Relaxed crystal structures

KTl3Se2 (C2/m), relaxed in r2SCAN+rVV10:
{"group": "C2/m", "cell": {"a": 17.612, "b": 4.209, "c": 10.853, "beta": 107.97}, "sites": [["K", "4i", 0.095, 0, 0.1334], ["Tl", "4i", 0.0483, 0, 0.6686], ["Tl", "4i", 0.2826, 0, 0.1186], ["Tl", "4i", 0.3493, 0, 0.5072], ["Se", "4i", 0.2409, 0, 0.6841], ["Se", "4i", 0.4465, 0, 0.1357]]}

KTl3Se2 (C2/m), relaxed in r2SCANh:
{"group": "C2/m", "cell": {"a": 17.882, "b": 4.268, "c": 10.962, "beta": 106.52}, "sites": [["K", "4i", 0.0935, 0, 0.128], ["Tl", "4i", 0.0498, 0, 0.6703], ["Tl", "4i", 0.2833, 0, 0.1203], ["Tl", "4i", 0.3451, 0, 0.5016], ["Se", "4i", 0.2405, 0, 0.685], ["Se", "4i", 0.4451, 0, 0.1377]]}

Dy3InSe2 (Immm), relaxed in r2SCAN+rVV10:
{"group": "Immm", "cell": {"a": 4.001, "b": 5.894, "c": 12.835}, "sites": [["Dy", "2a", 0, 0, 0], ["Dy", "4i", 0, 0, 0.3245], ["In", "2d", 0.5, 0, 0.5], ["Se", "4j", 0.5, 0, 0.1654]]}

Dy3InSe2 (P-3m1), relaxed in r2SCAN+rVV10:
{"group": "P-3m1", "cell": {"a": 3.953, "c": 11.1}, "sites": [["In", "1a", 0, 0, 0], ["Dy", "2d", "1/3", "2/3", 0.1911], ["Se", "2d", "2/3", "1/3", 0.3464], ["Dy", "1b", 0, 0, 0.5]]}
